Relaxed structures from a DFT study of the etch step (*N)HfF3 + H2O(g) → *NH + HfF3(OH)(g) (H2O breaking the last Hf-N back bond; once the site has reacted with 2 HF; Hf in place of the reacting Si atom; the site also has a dative bond to *NH2) on β-Si3N4(0001) with 6.0 NH2 and 6.0 NH per nm²

They can include metastable forms, forms that only their symmetry keeps from distorting, and reference structures, such as a clean host or a free molecule. Many lattices were held, and may come from another functional. Learned potentials proposed many of the starting structures, and made any amorphous part.

A slab (2 F, 44 H, 1 Hf, 68 N and 44 Si atoms), relaxed in r2SCAN+rVV10 with the first 60 atoms held:
159
Lattice="13.1581 0 0 -6.5791 11.3953 0 0 0 22.5" pbc="T T F"
H 10.907 0.976 6
H 6.859 1.361 6
H 1.971 1.461 6
H 4.328 4.775 6
H 0.28 5.159 6
H 8.55 5.26 6
H -2.251 8.573 6
H 6.859 8.958 6
H 1.971 9.058 6
H 4.546 1.866 6.36
H -0.657 2.727 6.36
H 9.269 3.005 6.359
H -2.033 5.664 6.36
H 5.922 6.525 6.36
H 2.689 6.803 6.359
H 4.546 9.463 6.36
H -0.657 10.323 6.36
H -3.89 10.602 6.359
N 8.772 0 7.197
Si 10.487 0.212 7.197
Si 7.731 1.379 7.197
Si 1.52 2.207 7.197
N -0.203 2.392 7.197
N 4.609 2.426 7.197
N 8.752 2.779 7.197
N 2.193 3.798 7.197
Si 3.908 4.011 7.197
Si 1.152 5.177 7.197
Si 8.099 6.006 7.197
N -1.97 6.225 7.197
N 6.376 6.191 7.197
N 2.173 6.577 7.197
N -4.386 7.597 7.197
Si -2.672 7.809 7.197
Si 7.731 8.975 7.197
Si 1.52 9.804 7.197
N -0.203 9.989 7.197
N 4.609 10.023 7.197
N -4.406 10.375 7.197
N 4.386 0 8.649
N 10.985 1.02 8.649
N 1.97 1.372 8.649
N 6.783 1.406 8.649
Si 5.059 1.591 8.649
Si -1.152 2.42 8.649
Si 9.251 3.586 8.649
N -2.193 3.799 8.649
N 4.406 4.818 8.649
N 0.203 5.205 8.649
N 8.549 5.171 8.649
Si -1.52 5.389 8.649
Si 5.427 6.218 8.649
Si 2.672 7.384 8.649
N 4.386 7.597 8.649
N -2.173 8.617 8.649
N 1.97 8.969 8.649
N 6.782 9.003 8.649
Si 5.059 9.188 8.649
Si -1.152 10.017 8.649
Si -3.908 11.183 8.649
N 8.778 0.007 10.134
Si 10.499 0.204 10.109
Si 7.736 1.393 10.103
Si 1.513 2.193 10.127
N -0.223 2.408 10.108
N 4.618 2.417 10.091
N 8.75 2.802 10.099
N 2.193 3.791 10.145
Si 3.909 4.001 10.108
Si 1.159 5.179 10.111
Si 8.075 6.004 10.099
N -1.948 6.224 10.091
N 6.352 6.186 10.098
N 2.175 6.589 10.096
N 8.768 7.584 10.125
Si -2.671 7.8 10.096
Si 7.74 8.971 10.096
Si 1.515 9.807 10.1
N -0.207 9.983 10.086
N 4.622 10.015 10.095
N -4.357 10.327 10.066
N 1.942 1.287 11.496
Si 5.069 1.58 11.54
Si -1.204 2.44 11.53
N -2.176 8.61 11.547
Si -1.146 9.995 11.542
Si -3.877 11.169 11.489
N 10.996 1.004 11.583
N 6.793 1.431 11.558
Si 9.224 3.63 11.552
N 10.938 3.831 11.613
N 4.391 4.8 11.573
N 0.222 5.19 11.579
N 8.515 5.199 11.565
Si -1.499 5.406 11.553
Si 5.405 6.202 11.562
Si 2.671 7.403 11.554
N 4.391 7.603 11.636
N 1.956 8.976 11.554
N 6.814 9.06 11.563
Si 5.088 9.186 11.553
N -2.167 11.379 11.613
N 4.485 2.425 12.898
N 8.746 2.741 12.936
N -2.035 6.271 12.926
N 6.42 6.263 12.935
N 2.185 6.531 12.939
N -0.156 10 12.932
N 4.574 10.046 12.931
Si 10.455 0.194 13.038
Si 7.718 1.374 13.018
N -0.312 2.497 13.042
Si 3.865 4.022 13.048
Si 1.176 5.154 13.05
Si 8.113 6.074 13.01
Si -2.677 7.85 13.018
Si 7.73 9.051 13.04
Si 1.536 9.799 13.02
N -4.404 10.464 12.985
N 8.75 0.004 13.163
N -4.387 7.671 13.167
N 2.18 3.793 13.317
H -0.375 3.446 13.44
Hf 1.762 1.741 13.516
H -2.442 5.64 13.616
H 2.942 6.5 13.624
H 6.065 6.935 13.616
H -3.627 10.346 13.643
H -0.529 10.651 13.623
H 4.471 1.862 13.744
H -0.927 1.998 13.7
H 9.455 2.8 13.661
H 4.24 9.411 13.655
N 6.739 1.331 14.436
N 4.418 4.88 14.436
N 0.106 5.123 14.407
N 8.677 5.24 14.42
N -2.238 8.747 14.419
N 2.1 8.987 14.429
N 10.931 0.971 14.506
H 5.4 5.104 14.518
H -0.563 5.871 14.523
N 6.743 8.965 14.452
H 8.299 4.314 14.576
H 1.797 8.038 14.599
H -1.263 8.931 14.603
H 6.202 9.799 14.647
H 6.173 2.124 14.702
F 0.549 0.831 14.816
H 11.824 0.739 14.936
F 3.121 1.352 14.909
H 7.146 0.891 15.249
H 10.212 1.111 15.2
H 4.022 4.56 15.31
H 0.53 4.844 15.281
H 8.636 5.788 15.27
H -2.749 8.531 15.263
H 7.289 8.733 15.274
H 2.13 9.535 15.277

A slab (3 F, 45 H, 1 Hf, 68 N and 44 Si atoms), relaxed in r2SCAN+rVV10 with the first 60 atoms held:
161
Lattice="13.1581 0 0 -6.5791 11.3953 0 0 0 22.5" pbc="T T F"
H 10.907 0.976 6
H 6.859 1.361 6
H 1.971 1.461 6
H 4.328 4.775 6
H 0.28 5.159 6
H 8.55 5.26 6
H -2.251 8.573 6
H 6.859 8.958 6
H 1.971 9.058 6
H 4.546 1.866 6.36
H -0.657 2.727 6.36
H 9.269 3.005 6.359
H -2.033 5.664 6.36
H 5.922 6.525 6.36
H 2.689 6.803 6.359
H 4.546 9.463 6.36
H -0.657 10.323 6.36
H -3.89 10.602 6.359
N 8.772 0 7.197
Si 10.487 0.212 7.197
Si 7.731 1.379 7.197
Si 1.52 2.207 7.197
N -0.203 2.392 7.197
N 4.609 2.426 7.197
N 8.752 2.779 7.197
N 2.193 3.798 7.197
Si 3.908 4.011 7.197
Si 1.152 5.177 7.197
Si 8.099 6.006 7.197
N -1.97 6.225 7.197
N 6.376 6.191 7.197
N 2.173 6.577 7.197
N -4.386 7.597 7.197
Si -2.672 7.809 7.197
Si 7.731 8.975 7.197
Si 1.52 9.804 7.197
N -0.203 9.989 7.197
N 4.609 10.023 7.197
N -4.406 10.375 7.197
N 4.386 0 8.649
N 10.985 1.02 8.649
N 1.97 1.372 8.649
N 6.783 1.406 8.649
Si 5.059 1.591 8.649
Si -1.152 2.42 8.649
Si 9.251 3.586 8.649
N -2.193 3.799 8.649
N 4.406 4.818 8.649
N 0.203 5.205 8.649
N 8.549 5.171 8.649
Si -1.52 5.389 8.649
Si 5.427 6.218 8.649
Si 2.672 7.384 8.649
N 4.386 7.597 8.649
N -2.173 8.617 8.649
N 1.97 8.969 8.649
N 6.782 9.003 8.649
Si 5.059 9.188 8.649
Si -1.152 10.017 8.649
Si -3.908 11.183 8.649
N 8.774 0.005 10.121
Si 10.493 0.2 10.105
Si 7.737 1.392 10.1
Si 1.515 2.219 10.089
N -0.218 2.402 10.109
N 4.625 2.416 10.09
N 8.768 2.792 10.098
N 2.197 3.807 10.136
Si 3.921 3.999 10.107
Si 1.163 5.189 10.096
Si 8.085 6.005 10.099
N -1.958 6.206 10.097
N 6.361 6.185 10.093
N 2.175 6.597 10.1
N 8.774 7.59 10.122
Si -2.666 7.796 10.103
Si 7.739 8.978 10.1
Si 1.505 9.812 10.097
N -0.219 9.987 10.095
N 4.623 10.012 10.096
N -4.395 10.374 10.093
N 2.006 1.354 11.459
N 6.787 1.424 11.545
N 1.959 8.988 11.548
N 10.985 0.998 11.574
Si 5.066 1.578 11.551
Si -1.163 2.402 11.559
Si 9.248 3.6 11.559
N 4.411 4.8 11.562
N 0.216 5.199 11.557
N 8.55 5.178 11.551
Si -1.506 5.389 11.56
Si 5.416 6.203 11.556
Si 2.669 7.423 11.553
N 4.388 7.597 11.645
N -2.167 8.591 11.557
N 6.802 8.998 11.554
Si 5.089 9.18 11.554
Si -1.162 9.994 11.561
Si -3.904 11.183 11.552
N -2.178 3.791 11.685
N -2.184 11.38 11.655
H 2.244 2 12.211
N 4.539 2.438 12.927
N 8.736 2.724 12.933
N -2.026 6.238 12.95
N 6.435 6.222 12.923
N -0.163 9.975 12.943
N 4.588 10.051 12.939
N -4.477 10.378 12.943
Si 10.439 0.191 13.027
H 0.256 1.33 12.952
Si 7.7 1.36 13.01
Si 3.915 4.03 13.044
Si 1.198 5.185 12.973
Si 8.123 6.024 13.007
N 2.149 6.596 12.96
Si -2.671 7.836 13.036
Si 7.724 8.973 13.03
Si 1.527 9.796 13.019
N -0.222 2.236 13.07
N 2.16 11.392 13.135
N -4.376 7.61 13.171
N 2.23 3.875 13.264
H 4.141 1.808 13.62
H -2.555 5.621 13.573
H 2.938 6.499 13.605
H 6.08 6.87 13.627
H 4.212 9.415 13.643
H -0.528 10.618 13.645
H -1.004 2.077 13.724
H 9.451 2.753 13.655
H -3.927 10.592 13.77
H -0.775 5.25 14.321
N 6.718 1.292 14.421
N 4.418 4.919 14.432
N 0.204 5.004 14.443
N 8.691 5.186 14.412
N -2.226 8.704 14.447
N 6.732 8.867 14.44
N 2.127 9.02 14.435
N 10.805 0.997 14.508
H 6.045 2.024 14.596
H 8.318 4.261 14.578
H 5.4 5.088 14.591
H 1.851 8.071 14.635
H -1.249 8.861 14.643
H 6.101 9.634 14.626
F 2.352 1.344 14.756
Hf 1.236 2.932 14.85
H 11.659 0.944 15.051
H 10.025 1.098 15.142
H 0.554 5.591 15.199
H 7.157 0.968 15.271
H 3.922 4.693 15.288
H 8.672 5.739 15.26
H -2.747 8.479 15.283
H 7.238 8.614 15.279
H 2.163 9.592 15.268
F -0.277 2.24 15.903
F 2.142 3.875 16.28

A slab (3 F, 45 H, 1 Hf, 68 N and 44 Si atoms), relaxed in r2SCAN+rVV10 with the first 60 atoms held:
161
Lattice="13.1581 0 0 -6.5791 11.3953 0 0 0 22.5" pbc="T T F"
H 10.907 0.976 6
H 6.859 1.361 6
H 1.971 1.461 6
H 4.328 4.775 6
H 0.28 5.159 6
H 8.55 5.26 6
H -2.251 8.573 6
H 6.859 8.958 6
H 1.971 9.058 6
H 4.546 1.866 6.36
H -0.657 2.727 6.36
H 9.269 3.005 6.359
H -2.033 5.664 6.36
H 5.922 6.525 6.36
H 2.689 6.803 6.359
H 4.546 9.463 6.36
H -0.657 10.323 6.36
H -3.89 10.602 6.359
N 8.772 0 7.197
Si 10.487 0.212 7.197
Si 7.731 1.379 7.197
Si 1.52 2.207 7.197
N -0.203 2.392 7.197
N 4.609 2.426 7.197
N 8.752 2.779 7.197
N 2.193 3.798 7.197
Si 3.908 4.011 7.197
Si 1.152 5.177 7.197
Si 8.099 6.006 7.197
N -1.97 6.225 7.197
N 6.376 6.191 7.197
N 2.173 6.577 7.197
N -4.386 7.597 7.197
Si -2.672 7.809 7.197
Si 7.731 8.975 7.197
Si 1.52 9.804 7.197
N -0.203 9.989 7.197
N 4.609 10.023 7.197
N -4.406 10.375 7.197
N 4.386 0 8.649
N 10.985 1.02 8.649
N 1.97 1.372 8.649
N 6.783 1.406 8.649
Si 5.059 1.591 8.649
Si -1.152 2.42 8.649
Si 9.251 3.586 8.649
N -2.193 3.799 8.649
N 4.406 4.818 8.649
N 0.203 5.205 8.649
N 8.549 5.171 8.649
Si -1.52 5.389 8.649
Si 5.427 6.218 8.649
Si 2.672 7.384 8.649
N 4.386 7.597 8.649
N -2.173 8.617 8.649
N 1.97 8.969 8.649
N 6.782 9.003 8.649
Si 5.059 9.188 8.649
Si -1.152 10.017 8.649
Si -3.908 11.183 8.649
N 8.769 0.005 10.118
Si 10.486 0.201 10.102
Si 7.738 1.395 10.1
Si 1.519 2.228 10.074
N -0.216 2.388 10.119
N 4.627 2.42 10.09
N 8.768 2.794 10.098
N 2.199 3.812 10.132
Si 3.924 4.004 10.108
Si 1.162 5.194 10.097
Si 8.084 6.002 10.102
N -1.96 6.203 10.098
N 6.358 6.183 10.095
N 2.175 6.6 10.101
N 8.772 7.588 10.122
Si -2.668 7.793 10.103
Si 7.734 8.973 10.102
Si 1.504 9.811 10.097
N -0.219 9.983 10.094
N 4.621 10.016 10.096
N -4.401 10.373 10.091
N 2.071 1.373 11.441
N 6.787 1.422 11.545
Si 5.073 1.577 11.547
N 1.957 8.991 11.548
Si -3.888 11.17 11.543
N 10.958 1.006 11.566
Si -1.169 2.384 11.58
Si 9.247 3.596 11.568
N 4.403 4.806 11.566
N 0.214 5.197 11.557
N 8.551 5.178 11.553
Si -1.51 5.385 11.564
Si 5.414 6.209 11.56
Si 2.67 7.428 11.554
N -2.174 8.593 11.555
N 6.795 8.998 11.553
Si 5.082 9.193 11.561
Si -1.159 9.988 11.561
N -2.173 3.783 11.698
N 4.387 7.605 11.651
N -2.176 11.378 11.652
H 2.511 2.02 12.098
H 0.748 1.682 12.489
N 4.517 2.439 12.913
N 8.722 2.729 12.939
N -2.031 6.242 12.946
N 6.433 6.221 12.928
N -0.167 9.967 12.945
N 4.579 10.08 12.938
N -4.487 10.388 12.93
Si 10.421 0.225 13.028
Si 7.692 1.364 13.016
N -0.088 2.089 12.983
Si 3.9 4.035 13.048
Si 1.192 5.198 12.977
Si 8.123 6.025 13.01
N 2.148 6.601 12.96
Si -2.678 7.839 13.036
Si 7.719 8.979 13.029
Si 1.525 9.794 13.023
N -4.384 7.616 13.168
N 2.148 11.389 13.151
N 2.212 3.878 13.265
H -0.472 1.258 13.433
H 4.169 1.809 13.633
H 9.472 2.666 13.63
H -2.559 5.627 13.574
H 2.934 6.508 13.609
H 6.077 6.868 13.632
H -0.535 10.608 13.647
H 4.226 9.445 13.655
H -3.99 10.654 13.774
H -0.788 5.266 14.32
N 6.691 1.292 14.416
N 4.407 4.909 14.441
N 0.189 5.009 14.432
N 8.705 5.194 14.409
N -2.232 8.705 14.447
N 6.73 8.889 14.44
N 2.122 9.014 14.44
N 10.729 1.115 14.465
H 6.052 2.053 14.597
H 8.392 4.244 14.554
H 5.389 5.078 14.6
H 1.841 8.065 14.632
H 6.119 9.67 14.636
H -1.256 8.854 14.653
F 2.289 1.316 14.771
Hf 1.183 2.913 14.824
H 11.556 1.517 14.891
H 10.061 0.901 15.193
H 0.548 5.559 15.211
H 7.152 0.993 15.265
H 3.909 4.678 15.294
H 8.679 5.728 15.267
H -2.768 8.5 15.279
H 7.229 8.613 15.276
H 2.128 9.582 15.276
F -0.391 2.361 15.868
F 2.109 3.83 16.263

A slab (3 F, 45 H, 1 Hf, 68 N and 44 Si atoms), relaxed in r2SCAN+rVV10 with the first 60 atoms held:
161
Lattice="13.1581 0 0 -6.5791 11.3953 0 0 0 25" pbc="T T F"
H 10.907 0.976 6
H 6.859 1.361 6
H 1.971 1.461 6
H 4.328 4.775 6
H 0.28 5.159 6
H 8.55 5.26 6
H -2.251 8.573 6
H 6.859 8.958 6
H 1.971 9.058 6
H 4.546 1.866 6.36
H -0.657 2.727 6.36
H 9.269 3.005 6.359
H -2.033 5.664 6.36
H 5.922 6.525 6.36
H 2.689 6.803 6.359
H 4.546 9.463 6.36
H -0.657 10.323 6.36
H -3.89 10.602 6.359
N 8.772 0 7.197
Si 10.487 0.212 7.197
Si 7.731 1.379 7.197
Si 1.52 2.207 7.197
N -0.203 2.392 7.197
N 4.609 2.426 7.197
N 8.752 2.779 7.197
N 2.193 3.798 7.197
Si 3.908 4.011 7.197
Si 1.152 5.177 7.197
Si 8.099 6.006 7.197
N -1.97 6.225 7.197
N 6.376 6.191 7.197
N 2.173 6.577 7.197
N -4.386 7.597 7.197
Si -2.672 7.809 7.197
Si 7.731 8.975 7.197
Si 1.52 9.804 7.197
N -0.203 9.989 7.197
N 4.609 10.023 7.197
N -4.406 10.375 7.197
N 4.386 0 8.649
N 10.985 1.02 8.649
N 1.97 1.372 8.649
N 6.783 1.406 8.649
Si 5.059 1.591 8.649
Si -1.152 2.42 8.649
Si 9.251 3.586 8.649
N -2.193 3.799 8.649
N 4.406 4.818 8.649
N 0.203 5.205 8.649
N 8.549 5.171 8.649
Si -1.52 5.389 8.649
Si 5.427 6.218 8.649
Si 2.672 7.384 8.649
N 4.386 7.597 8.649
N -2.173 8.617 8.649
N 1.97 8.969 8.649
N 6.782 9.003 8.649
Si 5.059 9.188 8.649
Si -1.152 10.017 8.649
Si -3.908 11.183 8.649
N 8.774 0.005 10.122
Si 10.493 0.2 10.105
Si 7.737 1.392 10.1
Si 1.515 2.219 10.089
N -0.218 2.402 10.11
N 4.625 2.416 10.091
N 8.769 2.792 10.098
N 2.197 3.807 10.135
Si 3.922 3.998 10.107
Si 1.163 5.189 10.095
Si 8.085 6.004 10.1
N -1.959 6.206 10.097
N 6.361 6.185 10.093
N 2.175 6.597 10.099
N 8.774 7.589 10.124
Si -2.666 7.795 10.103
Si 7.74 8.978 10.101
Si 1.505 9.812 10.097
N -0.219 9.987 10.095
N 4.623 10.012 10.097
N -4.394 10.374 10.093
N 2.006 1.353 11.459
N 6.787 1.425 11.546
N 1.958 8.987 11.548
N 10.986 0.997 11.574
Si 5.066 1.577 11.552
Si -1.163 2.401 11.56
Si 9.248 3.6 11.56
N 4.411 4.8 11.561
N 0.216 5.199 11.556
N 8.549 5.178 11.552
Si -1.507 5.389 11.561
Si 5.416 6.202 11.556
Si 2.669 7.422 11.552
N 4.387 7.597 11.644
N -2.167 8.59 11.557
N 6.802 8.998 11.554
Si 5.088 9.18 11.553
Si -1.162 9.993 11.56
Si -3.904 11.183 11.553
N -2.178 3.791 11.688
N -2.184 11.379 11.655
H 2.244 2 12.211
N 4.54 2.438 12.927
N 8.736 2.723 12.934
N -2.026 6.239 12.95
N 6.435 6.222 12.923
N -0.164 9.975 12.943
N 4.587 10.05 12.938
N -4.476 10.377 12.944
Si 10.439 0.19 13.027
H 0.258 1.33 12.951
Si 7.7 1.36 13.011
Si 3.915 4.029 13.044
Si 1.199 5.183 12.972
Si 8.122 6.024 13.007
N 2.149 6.593 12.959
Si -2.672 7.836 13.036
Si 7.723 8.973 13.031
Si 1.527 9.796 13.018
N -0.221 2.235 13.071
N 2.16 11.392 13.134
N -4.377 7.61 13.173
N 2.23 3.872 13.263
H 4.14 1.808 13.62
H -2.556 5.621 13.573
H 2.939 6.497 13.604
H 6.079 6.87 13.627
H 4.212 9.414 13.642
H -0.529 10.619 13.644
H -1.003 2.072 13.725
H 9.451 2.753 13.655
H -3.92 10.585 13.768
H -0.775 5.249 14.318
N 6.72 1.291 14.422
N 4.417 4.92 14.431
N 0.204 5.002 14.442
N 8.691 5.186 14.413
N -2.228 8.707 14.447
N 6.731 8.866 14.44
N 2.126 9.019 14.435
N 10.807 0.995 14.508
H 6.045 2.022 14.598
H 8.319 4.259 14.576
H 5.399 5.089 14.59
H 1.849 8.07 14.633
H -1.251 8.863 14.642
H 6.099 9.633 14.625
F 2.362 1.351 14.764
Hf 1.236 2.931 14.851
H 11.66 0.937 15.051
H 10.027 1.104 15.141
H 0.553 5.59 15.197
H 7.156 0.964 15.272
H 3.922 4.695 15.287
H 8.663 5.738 15.261
H -2.747 8.476 15.282
H 7.238 8.616 15.28
H 2.16 9.59 15.268
F -0.27 2.229 15.91
F 2.139 3.881 16.277

A slab (3 F, 47 H, 1 Hf, 68 N, 1 O and 44 Si atoms), relaxed in r2SCAN+rVV10 with the first 60 atoms held:
164
Lattice="13.1581 0 0 -6.5791 11.3953 0 0 0 25" pbc="T T F"
H 10.907 0.976 6
H 6.859 1.361 6
H 1.971 1.461 6
H 4.328 4.775 6
H 0.28 5.159 6
H 8.55 5.26 6
H -2.251 8.573 6
H 6.859 8.958 6
H 1.971 9.058 6
H 4.546 1.866 6.36
H -0.657 2.727 6.36
H 9.269 3.005 6.359
H -2.033 5.664 6.36
H 5.922 6.525 6.36
H 2.689 6.803 6.359
H 4.546 9.463 6.36
H -0.657 10.323 6.36
H -3.89 10.602 6.359
N 8.772 0 7.197
Si 10.487 0.212 7.197
Si 7.731 1.379 7.197
Si 1.52 2.207 7.197
N -0.203 2.392 7.197
N 4.609 2.426 7.197
N 8.752 2.779 7.197
N 2.193 3.798 7.197
Si 3.908 4.011 7.197
Si 1.152 5.177 7.197
Si 8.099 6.006 7.197
N -1.97 6.225 7.197
N 6.376 6.191 7.197
N 2.173 6.577 7.197
N -4.386 7.597 7.197
Si -2.672 7.809 7.197
Si 7.731 8.975 7.197
Si 1.52 9.804 7.197
N -0.203 9.989 7.197
N 4.609 10.023 7.197
N -4.406 10.375 7.197
N 4.386 0 8.649
N 10.985 1.02 8.649
N 1.97 1.372 8.649
N 6.783 1.406 8.649
Si 5.059 1.591 8.649
Si -1.152 2.42 8.649
Si 9.251 3.586 8.649
N -2.193 3.799 8.649
N 4.406 4.818 8.649
N 0.203 5.205 8.649
N 8.549 5.171 8.649
Si -1.52 5.389 8.649
Si 5.427 6.218 8.649
Si 2.672 7.384 8.649
N 4.386 7.597 8.649
N -2.173 8.617 8.649
N 1.97 8.969 8.649
N 6.782 9.003 8.649
Si 5.059 9.188 8.649
Si -1.152 10.017 8.649
Si -3.908 11.183 8.649
N 8.772 0.005 10.114
Si 10.49 0.202 10.102
Si 7.736 1.391 10.102
Si 1.514 2.218 10.089
N -0.219 2.398 10.112
N 4.627 2.417 10.094
N 8.768 2.791 10.101
N 2.195 3.806 10.139
Si 3.92 3.999 10.108
Si 1.163 5.191 10.096
Si 8.085 6.003 10.101
N -1.959 6.206 10.098
N 6.36 6.181 10.093
N 2.176 6.597 10.097
N 8.773 7.59 10.125
Si -2.666 7.795 10.103
Si 7.74 8.979 10.1
Si 1.505 9.813 10.095
N -0.219 9.985 10.094
N 4.624 10.016 10.095
N -4.392 10.373 10.092
N 2.024 1.352 11.458
Si 2.675 7.428 11.544
N 1.959 8.989 11.543
Si -3.891 11.176 11.55
N 10.975 1.001 11.57
N 6.792 1.418 11.551
Si 5.073 1.583 11.558
Si -1.166 2.401 11.566
Si 9.249 3.6 11.56
N 4.393 4.805 11.563
N 0.218 5.211 11.558
N 8.551 5.18 11.554
Si -1.505 5.387 11.56
Si 5.409 6.2 11.553
N 4.391 7.601 11.633
N -2.165 8.588 11.558
N 6.803 9.004 11.554
Si 5.089 9.183 11.551
Si -1.157 9.991 11.561
N -2.179 3.793 11.684
N -2.175 11.381 11.661
H 2.322 2 12.188
H 0.449 1.443 12.781
N 4.546 2.457 12.926
N 8.73 2.726 12.933
N 6.427 6.221 12.918
N -0.163 9.964 12.947
N 4.577 10.042 12.94
N -4.454 10.359 12.935
Si 10.43 0.184 13.017
Si 7.697 1.363 13.028
N -0.187 2.217 13.038
Si 1.204 5.21 12.972
Si 8.111 6.022 13.006
N -2.034 6.232 12.951
N 2.166 6.607 12.952
Si -2.676 7.832 13.034
Si 7.726 8.968 13.027
Si 1.529 9.796 13.014
Si 3.901 4.039 13.054
N 2.156 11.392 13.117
N -4.378 7.603 13.175
N 2.212 3.883 13.292
H -2.551 5.605 13.572
H 2.959 6.503 13.593
H 6.071 6.862 13.627
H 4.163 9.401 13.619
H -0.52 10.619 13.643
H -0.91 1.806 13.675
H 4.291 1.851 13.701
H 9.278 2.968 13.749
H -3.885 10.543 13.755
H -0.756 5.363 14.339
N 4.396 4.962 14.425
N 0.216 5.085 14.442
N 8.638 5.182 14.435
N -2.228 8.7 14.45
N 6.732 8.861 14.434
N 2.138 9.03 14.433
N 10.963 0.902 14.487
N 6.756 1.275 14.452
H 5.381 5.097 14.596
H 1.868 8.082 14.644
H -1.245 8.856 14.622
H 6.058 9.598 14.586
H 8.12 4.344 14.672
H 6.059 1.942 14.755
Hf 1.111 2.963 14.834
F 2.017 1.236 14.855
H 10.432 1.553 15.042
H 11.687 0.485 15.053
H 7.184 0.824 15.249
H 0.604 5.653 15.194
H 8.675 5.791 15.244
H 3.902 4.715 15.275
H -2.711 8.412 15.291
H 7.239 8.655 15.286
H 2.18 9.611 15.259
F -0.488 2.638 15.915
H 3.858 1.264 16.005
O 4.449 1.985 16.255
F 2.197 3.738 16.28
H 3.826 2.685 16.501

A slab (3 F, 47 H, 1 Hf, 68 N, 1 O and 44 Si atoms), relaxed in r2SCAN+rVV10 with the first 60 atoms held:
164
Lattice="13.1581 0 0 -6.5791 11.3953 0 0 0 25" pbc="T T F"
H 10.907 0.976 6
H 6.859 1.361 6
H 1.971 1.461 6
H 4.328 4.775 6
H 0.28 5.159 6
H 8.55 5.26 6
H -2.251 8.573 6
H 6.859 8.958 6
H 1.971 9.058 6
H 4.546 1.866 6.36
H -0.657 2.727 6.36
H 9.269 3.005 6.359
H -2.033 5.664 6.36
H 5.922 6.525 6.36
H 2.689 6.803 6.359
H 4.546 9.463 6.36
H -0.657 10.323 6.36
H -3.89 10.602 6.359
N 8.772 0 7.197
Si 10.487 0.212 7.197
Si 7.731 1.379 7.197
Si 1.52 2.207 7.197
N -0.203 2.392 7.197
N 4.609 2.426 7.197
N 8.752 2.779 7.197
N 2.193 3.798 7.197
Si 3.908 4.011 7.197
Si 1.152 5.177 7.197
Si 8.099 6.006 7.197
N -1.97 6.225 7.197
N 6.376 6.191 7.197
N 2.173 6.577 7.197
N -4.386 7.597 7.197
Si -2.672 7.809 7.197
Si 7.731 8.975 7.197
Si 1.52 9.804 7.197
N -0.203 9.989 7.197
N 4.609 10.023 7.197
N -4.406 10.375 7.197
N 4.386 0 8.649
N 10.985 1.02 8.649
N 1.97 1.372 8.649
N 6.783 1.406 8.649
Si 5.059 1.591 8.649
Si -1.152 2.42 8.649
Si 9.251 3.586 8.649
N -2.193 3.799 8.649
N 4.406 4.818 8.649
N 0.203 5.205 8.649
N 8.549 5.171 8.649
Si -1.52 5.389 8.649
Si 5.427 6.218 8.649
Si 2.672 7.384 8.649
N 4.386 7.597 8.649
N -2.173 8.617 8.649
N 1.97 8.969 8.649
N 6.782 9.003 8.649
Si 5.059 9.188 8.649
Si -1.152 10.017 8.649
Si -3.908 11.183 8.649
N 8.775 0.003 10.119
Si 10.494 0.2 10.108
Si 7.74 1.39 10.099
Si 1.509 2.214 10.091
N -0.221 2.402 10.107
N 4.63 2.418 10.093
N 8.764 2.793 10.098
N 2.195 3.801 10.144
Si 3.919 3.999 10.114
Si 1.163 5.188 10.097
Si 8.079 6.004 10.101
N -1.955 6.21 10.096
N 6.354 6.175 10.099
N 2.176 6.595 10.095
N 8.773 7.59 10.126
Si -2.665 7.795 10.102
Si 7.743 8.982 10.101
Si 1.508 9.81 10.097
N -0.215 9.985 10.092
N 4.625 10.013 10.095
N -4.387 10.375 10.091
N 2.003 1.343 11.466
Si 2.676 7.419 11.545
N 1.96 8.984 11.548
Si 5.093 9.177 11.549
N 10.979 1 11.575
N 6.8 1.423 11.551
Si 5.079 1.582 11.55
Si -1.179 2.414 11.551
Si 9.243 3.609 11.554
N 4.385 4.791 11.583
N 0.221 5.2 11.557
N 8.536 5.181 11.556
Si -1.501 5.389 11.557
Si 5.404 6.188 11.563
N 4.394 7.594 11.632
N -2.16 8.59 11.557
N 6.811 9.018 11.558
Si -1.15 9.993 11.558
Si -3.887 11.179 11.55
N -2.192 3.803 11.661
N -2.17 11.382 11.654
H 2.259 1.997 12.209
H 0.357 1.472 12.871
N 4.547 2.441 12.921
N 8.744 2.731 12.936
N -2.037 6.232 12.944
N 6.422 6.222 12.932
N 2.178 6.569 12.939
N -0.152 9.986 12.943
N 4.586 10.036 12.93
Si 10.459 0.18 13.039
Si 7.718 1.362 13.014
N -0.238 2.296 13.035
Si 1.206 5.173 12.978
Si 8.11 6.026 13.011
Si -2.676 7.825 13.025
Si 7.732 8.983 13.032
Si 1.543 9.799 13.021
N -4.407 10.355 12.953
N 8.755 0.001 13.143
Si 3.876 4.009 13.074
N -4.38 7.608 13.176
N 2.194 3.837 13.351
H -2.554 5.605 13.568
H 2.961 6.492 13.592
H 6.071 6.884 13.626
H 4.231 9.401 13.645
H -0.507 10.643 13.637
H 4.256 1.817 13.665
H -0.981 1.957 13.676
H 9.404 2.858 13.695
H -3.689 10.346 13.676
H -0.767 5.334 14.345
N 6.737 1.307 14.432
N 0.214 5.091 14.428
N 8.671 5.194 14.426
N -2.226 8.712 14.438
N 6.736 8.886 14.44
N 2.13 9.009 14.431
N 10.969 0.848 14.533
N 4.406 4.895 14.455
H 6.1 2.072 14.61
H 8.259 4.292 14.628
H 5.381 5.099 14.613
H 1.849 8.062 14.633
H -1.237 8.873 14.579
H 6.145 9.685 14.629
Hf 1.012 2.974 14.936
H 11.869 0.657 14.957
F 0.818 0.98 15.141
H 10.426 1.457 15.124
H 0.596 5.628 15.203
H 7.213 1.009 15.273
H 3.88 4.755 15.308
H 8.67 5.773 15.257
H -2.655 8.361 15.285
H 7.259 8.647 15.274
H 2.222 9.578 15.26
O 3.088 1.852 15.452
H 2.643 1.006 15.631
F -0.726 3.017 15.849
H 3.306 2.259 16.302
F 1.894 3.918 16.429
